Relaxed structures: NaAuI6

In NaAuI6, every Au atom was replaced by Cu or Ag. Each began in the structure of NaAuI6, and the atoms and the lattice relaxed within its symmetry.

NaAuI6 (P-1), relaxed in PBEsol (our DFT code):
{"group": "P-1", "cell": {"a": 4.544, "b": 7.62, "c": 9.791, "alpha": 85.81, "beta": 77.45, "gamma": 89.4}, "sites": [["Au", "1e", 0.5, 0.5, 0], ["I", "2i", 0.0546, 0.3311, 0.1826], ["I", "2i", 0.3874, 0.1082, 0.4018], ["I", "2i", 0.4326, 0.7676, 0.1647], ["Na", "1a", 0, 0, 0]]}

NaAuI6 (P-1), relaxed in r2SCAN (our DFT code):
{"group": "P-1", "cell": {"a": 4.661, "b": 7.671, "c": 10.319, "alpha": 93.87, "beta": 100.91, "gamma": 90.75}, "sites": [["Au", "1e", 0.5, 0.5, 0], ["I", "2i", 0.0803, 0.3256, 0.8248], ["I", "2i", 0.4012, 0.1068, 0.5946], ["I", "2i", 0.443, 0.7681, 0.8446], ["Na", "1a", 0, 0, 0]]}

NaAuI6 (P-1), relaxed in PBEsol+U (VASP):
{"group": "P-1", "cell": {"a": 4.545, "b": 7.624, "c": 9.774, "alpha": 85.91, "beta": 77.31, "gamma": 89.31}, "sites": [["Au", "1e", 0.5, 0.5, 0], ["I", "2i", 0.0548, 0.3317, 0.1831], ["I", "2i", 0.3873, 0.1086, 0.4021], ["I", "2i", 0.4319, 0.7677, 0.1651], ["Na", "1a", 0, 0, 0]]}

NaAuI6 (P-1), relaxed in r2SCAN+SOC (our DFT code):
{"group": "P-1", "cell": {"a": 4.656, "b": 7.668, "c": 10.365, "alpha": 93.89, "beta": 101.04, "gamma": 90.62}, "sites": [["Au", "1e", 0.5, 0.5, 0], ["I", "2i", 0.0797, 0.3255, 0.8252], ["I", "2i", 0.4008, 0.1073, 0.595], ["I", "2i", 0.4424, 0.7681, 0.845], ["Na", "1a", 0, 0, 0]]}

NaAuI6 (P-1), relaxed in B1WC (VASP):
{"group": "P-1", "cell": {"a": 4.587, "b": 7.541, "c": 10.073, "alpha": 85.32, "beta": 77.84, "gamma": 89.51}, "sites": [["Au", "1e", 0.5, 0.5, 0], ["I", "2i", 0.0708, 0.3264, 0.1775], ["I", "2i", 0.3968, 0.104, 0.4024], ["I", "2i", 0.4373, 0.7651, 0.1599], ["Na", "1a", 0, 0, 0]]}

NaCuI6 (P-1), relaxed in PBEsol (our DFT code):
{"group": "P-1", "cell": {"a": 4.444, "b": 7.559, "c": 9.544, "alpha": 86.05, "beta": 77.11, "gamma": 88.83}, "sites": [["Cu", "1e", 0.5, 0.5, 0], ["I", "2i", 0.0543, 0.3409, 0.1775], ["I", "2i", 0.3857, 0.11, 0.3996], ["I", "2i", 0.4312, 0.7592, 0.1625], ["Na", "1a", 0, 0, 0]]}

NaCuI6 (P-1), relaxed in r2SCAN (our DFT code):
{"group": "P-1", "cell": {"a": 4.576, "b": 7.59, "c": 10.087, "alpha": 86.21, "beta": 78.62, "gamma": 89.83}, "sites": [["Cu", "1e", 0.5, 0.5, 0], ["I", "2i", 0.081, 0.3341, 0.1703], ["I", "2i", 0.3997, 0.1084, 0.4031], ["I", "2i", 0.4425, 0.7608, 0.1535], ["Na", "1a", 0, 0, 0]]}

NaCuI6 (P-1), relaxed in PBEsol+U (VASP) (doubtful: it relaxed to a cell whose proportions differ from the given one's by over 8%):
{"group": "P-1", "cell": {"a": 4.455, "b": 7.569, "c": 9.464, "alpha": 86.15, "beta": 76.72, "gamma": 88.71}, "sites": [["Cu", "1e", 0.5, 0.5, 0], ["I", "2i", 0.0519, 0.342, 0.1796], ["I", "2i", 0.3841, 0.1105, 0.4003], ["I", "2i", 0.4283, 0.7602, 0.1634], ["Na", "1a", 0, 0, 0]]}

NaCuI6 (P-1), relaxed in r2SCAN+SOC (our DFT code):
{"group": "P-1", "cell": {"a": 4.564, "b": 7.583, "c": 10.188, "alpha": 85.88, "beta": 79.0, "gamma": 89.81}, "sites": [["Cu", "1e", 0.5, 0.5, 0], ["I", "2i", 0.0797, 0.3325, 0.1686], ["I", "2i", 0.3989, 0.1082, 0.4023], ["I", "2i", 0.4444, 0.7603, 0.1526], ["Na", "1a", 0, 0, 0]]}

NaAgI6 (P-1), relaxed in PBEsol (our DFT code):
{"group": "P-1", "cell": {"a": 4.496, "b": 7.626, "c": 9.773, "alpha": 85.19, "beta": 78.9, "gamma": 89.51}, "sites": [["Ag", "1e", 0.5, 0.5, 0], ["I", "2i", 0.0404, 0.3304, 0.1805], ["I", "2i", 0.3806, 0.1062, 0.4003], ["I", "2i", 0.4375, 0.7686, 0.1656], ["Na", "1a", 0, 0, 0]]}

NaAgI6 (P-1), relaxed in r2SCAN (our DFT code):
{"group": "P-1", "cell": {"a": 4.608, "b": 7.678, "c": 10.273, "alpha": 94.61, "beta": 99.19, "gamma": 90.68}, "sites": [["Ag", "1e", 0.5, 0.5, 0], ["I", "2i", 0.064, 0.3249, 0.8269], ["I", "2i", 0.3938, 0.1044, 0.597], ["I", "2i", 0.4507, 0.7702, 0.8426], ["Na", "1a", 0, 0, 0]]}

NaAgI6 (P-1), relaxed in PBEsol+U (VASP):
{"group": "P-1", "cell": {"a": 4.499, "b": 7.628, "c": 9.767, "alpha": 85.18, "beta": 78.77, "gamma": 89.44}, "sites": [["Ag", "1e", 0.5, 0.5, 0], ["I", "2i", 0.0406, 0.3305, 0.1808], ["I", "2i", 0.3805, 0.1063, 0.4005], ["I", "2i", 0.4368, 0.7684, 0.1658], ["Na", "1a", 0, 0, 0]]}

NaAgI6 (P-1), relaxed in r2SCAN+SOC (our DFT code):
{"group": "P-1", "cell": {"a": 4.597, "b": 7.673, "c": 10.37, "alpha": 94.95, "beta": 98.81, "gamma": 90.67}, "sites": [["Ag", "1e", 0.5, 0.5, 0], ["I", "2i", 0.0614, 0.3234, 0.8282], ["I", "2i", 0.3925, 0.1044, 0.5976], ["I", "2i", 0.4524, 0.7701, 0.8434], ["Na", "1a", 0, 0, 0]]}

NaAgI6 (P-1), relaxed in B1WC (VASP):
{"group": "P-1", "cell": {"a": 4.528, "b": 7.546, "c": 10.003, "alpha": 85.11, "beta": 79.25, "gamma": 89.61}, "sites": [["Ag", "1e", 0.5, 0.5, 0], ["I", "2i", 0.0573, 0.3272, 0.1762], ["I", "2i", 0.3911, 0.1031, 0.4012], ["I", "2i", 0.4421, 0.7673, 0.162], ["Na", "1a", 0, 0, 0]]}

NaCuI6 (P-1), held on the lattice of NaAuI6, relaxed in HSE06 (our DFT code):
{"group": "P-1", "cell": {"a": 4.82, "b": 7.672, "c": 10.572, "alpha": 94.87, "beta": 99.88, "gamma": 92.71}, "sites": [["Cu", "1e", 0.5, 0.5, 0], ["I", "2i", 0.1199, 0.3208, 0.8359], ["I", "2i", 0.4181, 0.0955, 0.5996], ["I", "2i", 0.4559, 0.7543, 0.8583], ["Na", "1a", 0, 0, 0]]}

NaCuI6 (P-1), held on the lattice of NaAuI6, relaxed in PBEsol (our DFT code):
{"group": "P-1", "cell": {"a": 4.545, "b": 7.616, "c": 9.798, "alpha": 85.79, "beta": 77.48, "gamma": 89.38}, "sites": [["Cu", "1e", 0.5, 0.5, 0], ["I", "2i", 0.0743, 0.335, 0.1749], ["I", "2i", 0.3952, 0.1037, 0.3969], ["I", "2i", 0.4359, 0.7575, 0.1567], ["Na", "1a", 0, 0, 0]]}

NaCuI6 (P-1), held on the lattice of NaAuI6, relaxed in r2SCAN (our DFT code):
{"group": "P-1", "cell": {"a": 4.662, "b": 7.669, "c": 10.326, "alpha": 93.95, "beta": 100.89, "gamma": 90.74}, "sites": [["Cu", "1e", 0.5, 0.5, 0], ["I", "2i", 0.0975, 0.3287, 0.8322], ["I", "2i", 0.4079, 0.1024, 0.5988], ["I", "2i", 0.4465, 0.7589, 0.852], ["Na", "1a", 0, 0, 0]]}

NaCuI6 (P-1), held on the lattice of NaAuI6, relaxed in PBEsol+U (VASP):
{"group": "P-1", "cell": {"a": 4.54, "b": 7.619, "c": 9.789, "alpha": 85.83, "beta": 77.33, "gamma": 89.29}, "sites": [["Cu", "1e", 0.5, 0.5, 0], ["I", "2i", 0.074, 0.3342, 0.1755], ["I", "2i", 0.3946, 0.1027, 0.3967], ["I", "2i", 0.436, 0.7583, 0.1567], ["Na", "1a", 0, 0, 0]]}

NaCuI6 (P-1), held on the lattice of NaAuI6, relaxed in r2SCAN+SOC (our DFT code):
{"group": "P-1", "cell": {"a": 4.654, "b": 7.666, "c": 10.367, "alpha": 93.89, "beta": 101.0, "gamma": 90.64}, "sites": [["Cu", "1e", 0.5, 0.5, 0], ["I", "2i", 0.0948, 0.3289, 0.8319], ["I", "2i", 0.4068, 0.1035, 0.5986], ["I", "2i", 0.445, 0.7598, 0.8522], ["Na", "1a", 0, 0, 0]]}
